Relaxed structures from a DFT study of HBr adsorbed on bare NiSi(010), in the setting Pnma, whose b is the shortest axis

They can include metastable forms and reference structures, such as a clean host or a free molecule. Learned potentials proposed many of the starting structures, and made any amorphous part.

A slab (BrHNi40Si40), relaxed in r2SCAN+rVV10 with the first 32 atoms held:
82
Lattice="10.1792 0 0 0 11.0949 0 0 0 24" pbc="T T F"
Si 4.181 0.468 5
Si 9.271 0.468 5
Si 1.636 2.305 5
Si 6.726 2.305 5
Ni 5.048 3.819 5
Ni 10.138 3.819 5
Ni 2.503 4.502 5
Ni 7.593 4.502 5
Si 4.181 6.016 5
Si 9.271 6.016 5
Si 1.636 7.853 5
Si 6.726 7.853 5
Ni 5.048 9.367 5
Ni 10.138 9.367 5
Ni 2.503 10.049 5
Ni 7.593 10.049 5
Ni 2.586 1.046 6.674
Ni 7.676 1.046 6.674
Ni 0.041 1.728 6.674
Ni 5.131 1.728 6.674
Si 3.453 3.242 6.674
Si 8.543 3.242 6.674
Si 0.908 5.079 6.674
Si 5.998 5.079 6.674
Ni 2.586 6.593 6.674
Ni 7.676 6.593 6.674
Ni 0.041 7.276 6.674
Ni 5.131 7.276 6.674
Si 3.453 8.79 6.674
Si 8.543 8.79 6.674
Si 0.908 10.627 6.674
Si 5.998 10.627 6.674
Si 4.179 5.834 8.184
Si 9.266 5.836 8.185
Si 1.632 8.031 8.19
Si 6.722 8.03 8.192
Si 4.159 0.568 8.411
Si 9.246 0.569 8.409
Si 1.634 2.2 8.43
Si 6.726 2.196 8.435
Ni 5.033 3.716 8.364
Ni 10.121 3.718 8.368
Ni 2.47 4.395 8.357
Ni 7.559 4.396 8.354
Ni 5.012 9.481 8.38
Ni 10.1 9.481 8.377
Ni 2.478 10.151 8.389
Ni 7.569 10.151 8.382
Ni 2.58 6.603 9.608
Ni 7.669 6.605 9.614
Ni 5.129 7.245 9.597
Ni 0.036 7.25 9.595
Si 0.873 5.16 9.909
Si 5.964 5.153 9.911
Si 3.43 8.695 9.903
Si 8.517 8.705 9.907
Ni 0.008 1.702 10.177
Ni 5.097 1.693 10.188
Si 3.505 3.321 10.174
Si 8.591 3.325 10.169
Si 0.885 10.601 10.206
Si 6.013 10.592 10.205
Ni 2.553 1.1 10.273
Ni 7.651 1.105 10.284
Ni 2.47 4.951 11.504
Ni 7.559 4.95 11.51
Ni 5.015 8.927 11.472
Ni 10.099 8.918 11.484
Si 1.582 2.775 11.598
Si 6.686 2.765 11.611
Ni 4.983 4.2 11.62
Ni 10.066 4.21 11.616
Si 4.273 6.432 11.576
Si 9.359 6.441 11.576
Si 1.723 7.457 11.567
Si 6.814 7.461 11.571
Ni 2.425 9.694 11.559
Ni 7.532 9.692 11.585
Si 4.128 0.071 11.715
Si 9.235 0.093 11.765
H 9.629 0.652 13.096
Br 4.516 0.777 13.833

A slab (BrHNi40Si40), relaxed in r2SCAN+rVV10 with the first 32 atoms held:
82
Lattice="10.1792 0 0 0 11.0949 0 0 0 24" pbc="T T F"
Si 4.181 0.468 5
Si 9.271 0.468 5
Si 1.636 2.305 5
Si 6.726 2.305 5
Ni 5.048 3.819 5
Ni 10.138 3.819 5
Ni 2.503 4.502 5
Ni 7.593 4.502 5
Si 4.181 6.016 5
Si 9.271 6.016 5
Si 1.636 7.853 5
Si 6.726 7.853 5
Ni 5.048 9.367 5
Ni 10.138 9.367 5
Ni 2.503 10.049 5
Ni 7.593 10.049 5
Ni 2.586 1.046 6.674
Ni 7.676 1.046 6.674
Ni 0.041 1.728 6.674
Ni 5.131 1.728 6.674
Si 3.453 3.242 6.674
Si 8.543 3.242 6.674
Si 0.908 5.079 6.674
Si 5.998 5.079 6.674
Ni 2.586 6.593 6.674
Ni 7.676 6.593 6.674
Ni 0.041 7.276 6.674
Ni 5.131 7.276 6.674
Si 3.453 8.79 6.674
Si 8.543 8.79 6.674
Si 0.908 10.627 6.674
Si 5.998 10.627 6.674
Si 4.177 5.838 8.19
Si 9.267 5.839 8.192
Si 1.632 8.033 8.184
Si 6.724 8.035 8.183
Si 4.179 0.575 8.43
Si 9.271 0.579 8.435
Si 1.613 2.205 8.41
Si 6.703 2.205 8.412
Ni 5.023 3.717 8.39
Ni 10.114 3.718 8.382
Ni 2.465 4.388 8.377
Ni 7.556 4.387 8.38
Ni 5.015 9.474 8.357
Ni 10.103 9.473 8.355
Ni 2.486 10.151 8.367
Ni 7.578 10.153 8.364
Ni 2.581 6.619 9.594
Ni 7.674 6.623 9.596
Ni 0.034 7.264 9.613
Ni 5.125 7.266 9.607
Si 0.883 5.165 9.907
Si 5.974 5.174 9.903
Si 3.417 8.71 9.909
Si 8.508 8.715 9.91
Ni 2.553 1.073 10.179
Ni 7.642 1.082 10.19
Si 3.429 3.268 10.207
Si 8.559 3.278 10.205
Si 0.957 10.544 10.169
Si 6.05 10.548 10.173
Ni 0.017 1.67 10.284
Ni 5.097 1.674 10.275
Ni 7.561 4.944 11.473
Ni 2.464 4.952 11.485
Ni 5.015 8.918 11.505
Ni 10.104 8.919 11.509
Si 4.127 -0.001 11.6
Si 9.23 0.008 11.611
Ni 4.969 4.175 11.56
Ni 10.077 4.179 11.585
Si 4.269 6.411 11.566
Si 9.36 6.409 11.571
Si 1.724 7.428 11.576
Si 6.816 7.436 11.576
Ni 2.431 9.659 11.616
Ni 7.527 9.667 11.62
Si 6.674 2.705 11.715
Si 1.599 2.681 11.765
H 1.991 2.122 13.097
Br 7.069 2.004 13.832

A slab (BrHNi40Si40), relaxed in r2SCAN+rVV10 with the first 32 atoms held:
82
Lattice="10.1792 0 0 0 11.0949 0 0 0 24" pbc="T T F"
Si 4.181 0.468 5
Si 9.271 0.468 5
Si 1.636 2.305 5
Si 6.726 2.305 5
Ni 5.048 3.819 5
Ni 10.138 3.819 5
Ni 2.503 4.502 5
Ni 7.593 4.502 5
Si 4.181 6.016 5
Si 9.271 6.016 5
Si 1.636 7.853 5
Si 6.726 7.853 5
Ni 5.048 9.367 5
Ni 10.138 9.367 5
Ni 2.503 10.049 5
Ni 7.593 10.049 5
Ni 2.586 1.046 6.674
Ni 7.676 1.046 6.674
Ni 0.041 1.728 6.674
Ni 5.131 1.728 6.674
Si 3.453 3.242 6.674
Si 8.543 3.242 6.674
Si 0.908 5.079 6.674
Si 5.998 5.079 6.674
Ni 2.586 6.593 6.674
Ni 7.676 6.593 6.674
Ni 0.041 7.276 6.674
Ni 5.131 7.276 6.674
Si 3.453 8.79 6.674
Si 8.543 8.79 6.674
Si 0.908 10.627 6.674
Si 5.998 10.627 6.674
Si 4.175 5.826 8.183
Si 9.268 5.838 8.185
Si 1.631 8.035 8.179
Si 6.723 8.035 8.188
Si 4.164 0.567 8.406
Si 9.258 0.58 8.434
Si 1.627 2.19 8.434
Si 6.714 2.203 8.42
Ni 5.025 3.714 8.379
Ni 10.123 3.714 8.373
Ni 2.466 4.38 8.382
Ni 7.558 4.396 8.356
Ni 5.011 9.48 8.371
Ni 10.1 9.477 8.359
Ni 2.482 10.153 8.372
Ni 7.568 10.155 8.391
Ni 2.579 6.615 9.588
Ni 7.67 6.609 9.603
Ni 0.036 7.261 9.601
Ni 5.124 7.251 9.587
Si 0.877 5.167 9.9
Si 5.965 5.166 9.906
Si 3.425 8.703 9.902
Si 8.511 8.704 9.906
Ni 7.624 1.095 10.25
Ni 5.089 1.699 10.182
Si 3.448 3.29 10.211
Si 8.598 3.308 10.171
Si 0.973 10.563 10.174
Si 5.963 10.581 10.206
Ni 2.57 1.089 10.253
Ni 0.017 1.675 10.265
Ni 7.572 4.949 11.488
Ni 2.45 4.955 11.488
Ni 4.993 8.892 11.501
Ni 10.119 8.929 11.483
Si 9.22 0.005 11.59
Si 6.66 2.786 11.577
Ni 4.961 4.208 11.594
Ni 10.072 4.206 11.596
Si 4.25 6.439 11.562
Si 9.366 6.436 11.577
Si 1.728 7.43 11.577
Si 6.811 7.455 11.562
Ni 2.446 9.659 11.602
Ni 7.505 9.694 11.573
Si 1.574 2.701 11.738
Si 4.146 0.066 11.758
H 4.557 0.631 13.077
Br 1.821 2.058 13.892

A slab (BrHNi40Si40), relaxed in rev-vdW-DF2 with the first 32 atoms held:
82
Lattice="10.2708 0 0 0 11.1947 0 0 0 24.216" pbc="T T F"
Si 4.219 0.472 5.045
Si 9.354 0.472 5.045
Si 1.651 2.326 5.045
Si 6.787 2.326 5.045
Ni 5.093 3.853 5.045
Ni 10.229 3.853 5.045
Ni 2.526 4.543 5.045
Ni 7.661 4.543 5.045
Si 4.219 6.07 5.045
Si 9.354 6.07 5.045
Si 1.651 7.924 5.045
Si 6.787 7.924 5.045
Ni 5.093 9.451 5.045
Ni 10.229 9.451 5.045
Ni 2.526 10.139 5.045
Ni 7.661 10.139 5.045
Ni 2.609 1.055 6.734
Ni 7.745 1.055 6.734
Ni 0.041 1.744 6.734
Ni 5.177 1.744 6.734
Si 3.484 3.271 6.734
Si 8.62 3.271 6.734
Si 0.916 5.125 6.734
Si 6.052 5.125 6.734
Ni 2.609 6.652 6.734
Ni 7.745 6.652 6.734
Ni 0.041 7.341 6.734
Ni 5.177 7.341 6.734
Si 3.484 8.869 6.734
Si 8.62 8.869 6.734
Si 0.916 10.723 6.734
Si 6.052 10.723 6.734
Si 4.198 0.494 8.43
Si 9.337 0.486 8.421
Si 1.637 2.312 8.43
Si 6.755 2.313 8.421
Ni 5.077 3.839 8.409
Ni 10.215 3.836 8.407
Ni 2.514 4.521 8.426
Ni 7.635 4.525 8.423
Si 4.205 6.034 8.385
Si 9.33 6.04 8.387
Si 1.63 7.958 8.38
Si 6.772 7.952 8.385
Ni 5.078 9.467 8.404
Ni 10.212 9.469 8.418
Ni 2.512 10.159 8.417
Ni 7.649 10.152 8.412
Ni 2.594 6.673 10.011
Ni 7.723 6.663 10.036
Ni 0.029 7.323 10.032
Ni 5.17 7.321 10.016
Ni 7.729 1.073 10.107
Ni 0.025 1.723 10.131
Si 8.642 3.282 10.117
Si 0.907 5.143 10.074
Si 6.029 5.118 10.123
Si 8.619 8.849 10.085
Si 3.495 8.853 10.077
Si 0.935 10.723 10.129
Si 6.068 10.698 10.121
Ni 2.602 1.09 10.152
Ni 5.169 1.716 10.154
Si 3.544 3.299 10.156
Ni 2.486 4.626 11.625
Ni 7.638 4.597 11.645
Ni 10.197 9.395 11.638
Si 4.226 0.303 11.732
Si 9.348 0.334 11.733
Si 1.637 2.49 11.719
Si 6.81 2.469 11.714
Ni 10.182 3.926 11.663
Si 4.212 6.124 11.729
Si 9.37 6.075 11.739
Si 1.672 7.927 11.725
Si 6.814 7.922 11.742
Ni 5.064 9.372 11.651
Ni 2.487 10.069 11.654
Ni 7.621 10.077 11.66
Ni 5.053 3.951 11.788
Br 4.309 3.317 14.305
H 5.509 2.878 14.989

A slab (BrHNi40Si40), relaxed in vdW-DF2 with the first 32 atoms held:
82
Lattice="10.5823 0 0 0 11.5342 0 0 0 24.9504" pbc="T T F"
Si 4.347 0.486 5.198
Si 9.638 0.486 5.198
Si 1.701 2.396 5.198
Si 6.992 2.396 5.198
Ni 5.248 3.97 5.198
Ni 10.54 3.97 5.198
Ni 2.602 4.68 5.198
Ni 7.894 4.68 5.198
Si 4.347 6.254 5.198
Si 9.638 6.254 5.198
Si 1.701 8.164 5.198
Si 6.992 8.164 5.198
Ni 5.248 9.738 5.198
Ni 10.54 9.738 5.198
Ni 2.602 10.447 5.198
Ni 7.894 10.447 5.198
Ni 2.688 1.087 6.938
Ni 7.98 1.087 6.938
Ni 0.043 1.796 6.938
Ni 5.334 1.796 6.938
Si 3.59 3.37 6.938
Si 8.881 3.37 6.938
Si 0.944 5.28 6.938
Si 6.236 5.28 6.938
Ni 2.688 6.854 6.938
Ni 7.98 6.854 6.938
Ni 0.043 7.564 6.938
Ni 5.334 7.564 6.938
Si 3.59 9.138 6.938
Si 8.881 9.138 6.938
Si 0.944 11.048 6.938
Si 6.236 11.048 6.938
Si 4.309 0.469 8.65
Si 9.601 0.466 8.646
Si 1.664 2.416 8.649
Si 6.953 2.417 8.647
Si 4.31 6.231 8.645
Si 9.601 6.232 8.645
Si 1.664 8.187 8.645
Si 6.956 8.187 8.644
Ni 5.25 3.999 8.664
Ni 10.541 3.999 8.663
Ni 2.606 4.648 8.667
Ni 7.895 4.65 8.664
Ni 5.25 9.769 8.664
Ni 10.542 9.769 8.665
Ni 2.605 10.419 8.666
Ni 7.896 10.418 8.663
Ni 2.652 1.141 10.388
Ni 7.945 1.139 10.375
Ni 0.005 1.744 10.38
Ni 5.3 1.742 10.39
Si 3.618 3.33 10.402
Si 8.901 3.33 10.397
Si 0.96 5.325 10.393
Si 6.255 5.324 10.398
Ni 2.652 6.905 10.373
Ni 7.944 6.907 10.374
Ni 0.007 7.513 10.375
Ni 5.299 7.512 10.372
Si 3.61 9.092 10.395
Si 8.901 9.096 10.396
Si 0.964 11.089 10.4
Si 6.261 11.085 10.398
Ni 5.228 4.003 11.934
Ni 10.511 4.003 11.927
Ni 2.579 4.662 11.919
Ni 7.872 4.66 11.926
Ni 5.228 9.753 11.925
Ni 10.516 9.76 11.928
Ni 2.578 10.416 11.925
Ni 7.872 10.418 11.93
Si 4.33 0.352 12.058
Si 9.619 0.366 12.07
Si 1.672 2.526 12.054
Si 6.981 2.518 12.063
Si 4.328 6.145 12.066
Si 9.619 6.145 12.07
Si 1.683 8.277 12.066
Si 6.979 8.275 12.071
Br 3.855 3.175 15.281
H 4.363 2.751 16.564

A slab (BrHNi40Si40), relaxed in RPBE with the first 32 atoms held:
82
Lattice="10.3644 0 0 0 11.2968 0 0 0 24.4368" pbc="T T F"
Si 4.257 0.476 5.091
Si 9.44 0.476 5.091
Si 1.666 2.347 5.091
Si 6.848 2.347 5.091
Ni 5.14 3.889 5.091
Ni 10.322 3.889 5.091
Ni 2.549 4.584 5.091
Ni 7.731 4.584 5.091
Si 4.257 6.125 5.091
Si 9.44 6.125 5.091
Si 1.666 7.996 5.091
Si 6.848 7.996 5.091
Ni 5.14 9.537 5.091
Ni 10.322 9.537 5.091
Ni 2.549 10.232 5.091
Ni 7.731 10.232 5.091
Ni 2.633 1.065 6.795
Ni 7.816 1.065 6.795
Ni 0.042 1.759 6.795
Ni 5.224 1.759 6.795
Si 3.516 3.301 6.795
Si 8.699 3.301 6.795
Si 0.924 5.171 6.795
Si 6.107 5.171 6.795
Ni 2.633 6.713 6.795
Ni 7.816 6.713 6.795
Ni 0.042 7.408 6.795
Ni 5.224 7.408 6.795
Si 3.516 8.95 6.795
Si 8.699 8.95 6.795
Si 0.924 10.82 6.795
Si 6.107 10.82 6.795
Si 4.255 5.949 8.339
Si 9.437 5.949 8.34
Si 1.664 8.172 8.34
Si 6.846 8.172 8.34
Ni 5.118 3.787 8.529
Ni 10.3 3.787 8.529
Ni 2.513 4.475 8.507
Ni 7.695 4.475 8.507
Ni 5.104 9.646 8.507
Ni 10.286 9.646 8.506
Ni 2.526 10.334 8.53
Ni 7.709 10.334 8.529
Si 4.238 0.586 8.573
Si 9.42 0.586 8.574
Si 1.647 2.239 8.573
Si 6.829 2.239 8.574
Ni 2.628 6.734 9.792
Ni 7.81 6.734 9.793
Ni 0.037 7.387 9.792
Ni 5.219 7.387 9.792
Si 0.899 5.254 10.09
Si 6.082 5.253 10.09
Si 3.49 8.867 10.09
Si 8.673 8.868 10.09
Ni 2.579 1.121 10.431
Ni 7.762 1.121 10.431
Ni 5.171 1.704 10.431
Ni 10.352 1.703 10.432
Si 3.551 3.388 10.359
Si 8.733 3.389 10.359
Si 0.959 10.733 10.359
Si 6.143 10.733 10.359
Ni 2.51 5.049 11.738
Ni 7.692 5.05 11.738
Ni 5.101 9.072 11.737
Ni 10.282 9.071 11.738
Si 1.605 2.832 11.804
Si 6.789 2.831 11.806
Ni 5.062 4.282 11.825
Ni 10.244 4.282 11.824
Si 4.357 6.542 11.799
Si 9.539 6.543 11.8
Si 1.765 7.579 11.799
Si 6.949 7.58 11.8
Ni 2.471 9.839 11.823
Ni 7.654 9.84 11.824
Si 4.197 11.289 11.803
Si 9.38 11.29 11.807
Br 3.254 2.232 16.312
H 3.623 1.072 17.068

A slab (BrHNi40Si40), relaxed in rev-vdW-DF2 with the first 32 atoms held:
82
Lattice="10.2708 0 0 0 11.1947 0 0 0 24.216" pbc="T T F"
Si 4.219 0.472 5.045
Si 9.354 0.472 5.045
Si 1.651 2.326 5.045
Si 6.787 2.326 5.045
Ni 5.093 3.853 5.045
Ni 10.229 3.853 5.045
Ni 2.526 4.543 5.045
Ni 7.661 4.543 5.045
Si 4.219 6.07 5.045
Si 9.354 6.07 5.045
Si 1.651 7.924 5.045
Si 6.787 7.924 5.045
Ni 5.093 9.451 5.045
Ni 10.229 9.451 5.045
Ni 2.526 10.139 5.045
Ni 7.661 10.139 5.045
Ni 2.609 1.055 6.734
Ni 7.745 1.055 6.734
Ni 0.041 1.744 6.734
Ni 5.177 1.744 6.734
Si 3.484 3.271 6.734
Si 8.62 3.271 6.734
Si 0.916 5.125 6.734
Si 6.052 5.125 6.734
Ni 2.609 6.652 6.734
Ni 7.745 6.652 6.734
Ni 0.041 7.341 6.734
Ni 5.177 7.341 6.734
Si 3.484 8.869 6.734
Si 8.62 8.869 6.734
Si 0.916 10.723 6.734
Si 6.052 10.723 6.734
Si 4.204 5.906 8.273
Si 9.339 5.908 8.274
Si 1.637 8.09 8.267
Si 6.775 8.091 8.266
Ni 2.488 4.429 8.446
Ni 5.061 9.557 8.426
Ni 10.195 9.557 8.425
Ni 2.505 10.235 8.436
Ni 7.644 10.236 8.432
Si 4.202 0.578 8.5
Si 9.34 0.582 8.506
Si 1.611 2.227 8.478
Si 6.748 2.227 8.481
Ni 5.064 3.758 8.461
Ni 10.202 3.76 8.45
Ni 7.624 4.428 8.45
Ni 2.603 6.685 9.708
Ni 7.741 6.689 9.712
Ni 0.034 7.325 9.725
Ni 5.17 7.327 9.718
Si 0.902 5.204 9.987
Si 6.038 5.214 9.985
Si 3.461 8.799 9.99
Si 8.598 8.804 9.992
Si 0.964 10.641 10.25
Ni 2.573 1.083 10.25
Ni 7.708 1.091 10.262
Si 3.463 3.298 10.288
Si 8.64 3.308 10.282
Si 6.101 10.645 10.252
Ni 0.017 1.687 10.363
Ni 5.141 1.691 10.352
Ni 2.487 4.976 11.593
Ni 7.63 4.964 11.579
Ni 5.06 9.025 11.612
Ni 10.195 9.028 11.617
Si 4.16 0.029 11.712
Si 9.309 0.042 11.726
Ni 5.02 4.196 11.652
Ni 10.175 4.197 11.675
Si 4.316 6.435 11.688
Si 9.453 6.43 11.693
Si 1.745 7.532 11.699
Si 6.886 7.543 11.7
Ni 2.46 9.768 11.707
Ni 7.602 9.779 11.707
Si 6.731 2.712 11.805
Si 1.611 2.687 11.856
H 2.011 2.115 13.192
Br 7.147 1.974 13.929

A slab (BrHNi40Si40), relaxed in vdW-DF2 with the first 32 atoms held:
82
Lattice="10.5823 0 0 0 11.5342 0 0 0 24.9504" pbc="T T F"
Si 4.347 0.486 5.198
Si 9.638 0.486 5.198
Si 1.701 2.396 5.198
Si 6.992 2.396 5.198
Ni 5.248 3.97 5.198
Ni 10.54 3.97 5.198
Ni 2.602 4.68 5.198
Ni 7.894 4.68 5.198
Si 4.347 6.254 5.198
Si 9.638 6.254 5.198
Si 1.701 8.164 5.198
Si 6.992 8.164 5.198
Ni 5.248 9.738 5.198
Ni 10.54 9.738 5.198
Ni 2.602 10.447 5.198
Ni 7.894 10.447 5.198
Ni 2.688 1.087 6.938
Ni 7.98 1.087 6.938
Ni 0.043 1.796 6.938
Ni 5.334 1.796 6.938
Si 3.59 3.37 6.938
Si 8.881 3.37 6.938
Si 0.944 5.28 6.938
Si 6.236 5.28 6.938
Ni 2.688 6.854 6.938
Ni 7.98 6.854 6.938
Ni 0.043 7.564 6.938
Ni 5.334 7.564 6.938
Si 3.59 9.138 6.938
Si 8.881 9.138 6.938
Si 0.944 11.048 6.938
Si 6.236 11.048 6.938
Si 1.662 2.396 8.645
Si 4.31 6.21 8.625
Si 9.598 6.213 8.624
Si 1.668 8.22 8.611
Si 6.96 8.218 8.614
Si 4.331 0.49 8.676
Si 9.617 0.495 8.683
Si 6.954 2.39 8.659
Ni 5.253 3.977 8.668
Ni 10.544 3.978 8.658
Ni 2.603 4.623 8.697
Ni 7.892 4.624 8.692
Ni 5.252 9.786 8.663
Ni 10.539 9.787 8.661
Ni 2.608 10.445 8.655
Ni 7.901 10.446 8.655
Si 0.928 5.369 10.334
Si 6.226 5.374 10.338
Ni 2.651 6.914 10.299
Ni 7.947 6.918 10.306
Ni 0.006 7.538 10.303
Ni 5.298 7.538 10.305
Ni 2.66 1.121 10.381
Ni 7.954 1.136 10.427
Si 3.594 3.27 10.436
Si 8.921 3.293 10.419
Si 3.593 9.087 10.354
Si 8.886 9.09 10.357
Si 0.984 11.069 10.413
Si 6.28 11.073 10.419
Ni 0.042 1.729 10.494
Ni 5.325 1.729 10.491
Ni 2.561 4.718 11.803
Ni 7.867 4.722 11.799
Ni 5.193 4.077 11.867
Ni 10.5 4.078 11.888
Ni 5.228 9.696 11.895
Ni 10.52 9.696 11.905
Ni 2.575 10.35 11.928
Ni 7.88 10.359 11.93
Si 4.303 0.279 12.032
Si 9.627 0.29 12.049
Si 4.299 6.213 12.039
Si 9.607 6.217 12.047
Si 1.655 2.566 12.127
Si 6.941 2.597 12.102
Si 1.693 8.21 12.055
Si 6.989 8.221 12.058
H 1.944 1.918 13.442
Br 7.19 1.828 14.307

A slab (BrHNi40Si40), relaxed in RPBE with the first 32 atoms held:
82
Lattice="10.3644 0 0 0 11.2968 0 0 0 24.4368" pbc="T T F"
Si 4.257 0.476 5.091
Si 9.44 0.476 5.091
Si 1.666 2.347 5.091
Si 6.848 2.347 5.091
Ni 5.14 3.889 5.091
Ni 10.322 3.889 5.091
Ni 2.549 4.584 5.091
Ni 7.731 4.584 5.091
Si 4.257 6.125 5.091
Si 9.44 6.125 5.091
Si 1.666 7.996 5.091
Si 6.848 7.996 5.091
Ni 5.14 9.537 5.091
Ni 10.322 9.537 5.091
Ni 2.549 10.232 5.091
Ni 7.731 10.232 5.091
Ni 2.633 1.065 6.795
Ni 7.816 1.065 6.795
Ni 0.042 1.759 6.795
Ni 5.224 1.759 6.795
Si 3.516 3.301 6.795
Si 8.699 3.301 6.795
Si 0.924 5.171 6.795
Si 6.107 5.171 6.795
Ni 2.633 6.713 6.795
Ni 7.816 6.713 6.795
Ni 0.042 7.408 6.795
Ni 5.224 7.408 6.795
Si 3.516 8.95 6.795
Si 8.699 8.95 6.795
Si 0.924 10.82 6.795
Si 6.107 10.82 6.795
Si 4.25 5.922 8.32
Si 9.431 5.923 8.322
Si 1.659 8.199 8.316
Si 6.843 8.2 8.315
Ni 5.11 3.771 8.546
Ni 10.293 3.772 8.536
Ni 7.688 4.449 8.534
Ni 2.505 4.453 8.527
Ni 5.102 9.663 8.513
Ni 10.283 9.662 8.511
Ni 2.53 10.348 8.524
Ni 7.713 10.351 8.521
Si 4.253 0.601 8.586
Si 9.436 0.604 8.593
Si 1.639 2.235 8.561
Si 6.823 2.231 8.569
Ni 2.623 6.741 9.731
Ni 7.808 6.745 9.731
Ni 0.031 7.39 9.743
Ni 5.213 7.392 9.739
Si 0.899 5.259 10.067
Si 6.083 5.269 10.066
Si 3.477 8.861 10.071
Si 8.661 8.865 10.071
Ni 2.596 1.1 10.37
Ni 7.776 1.111 10.397
Si 3.491 3.338 10.402
Si 8.713 3.347 10.403
Si 0.983 10.732 10.363
Si 6.168 10.734 10.367
Ni 0.014 1.701 10.482
Ni 5.188 1.705 10.474
Ni 2.505 5.073 11.695
Ni 7.697 5.065 11.682
Si 4.356 6.542 11.748
Ni 5.106 9.052 11.701
Ni 10.288 9.055 11.704
Ni 5.061 4.274 11.767
Ni 10.265 4.275 11.792
Si 9.544 6.538 11.753
Si 1.76 7.542 11.766
Si 6.949 7.552 11.764
Ni 2.477 9.803 11.83
Ni 7.667 9.812 11.83
Si 4.192 11.268 11.765
Si 9.389 11.279 11.783
Si 6.791 2.777 11.932
Si 1.627 2.752 11.961
H 2.027 2.209 13.31
Br 7.155 2.144 14.115
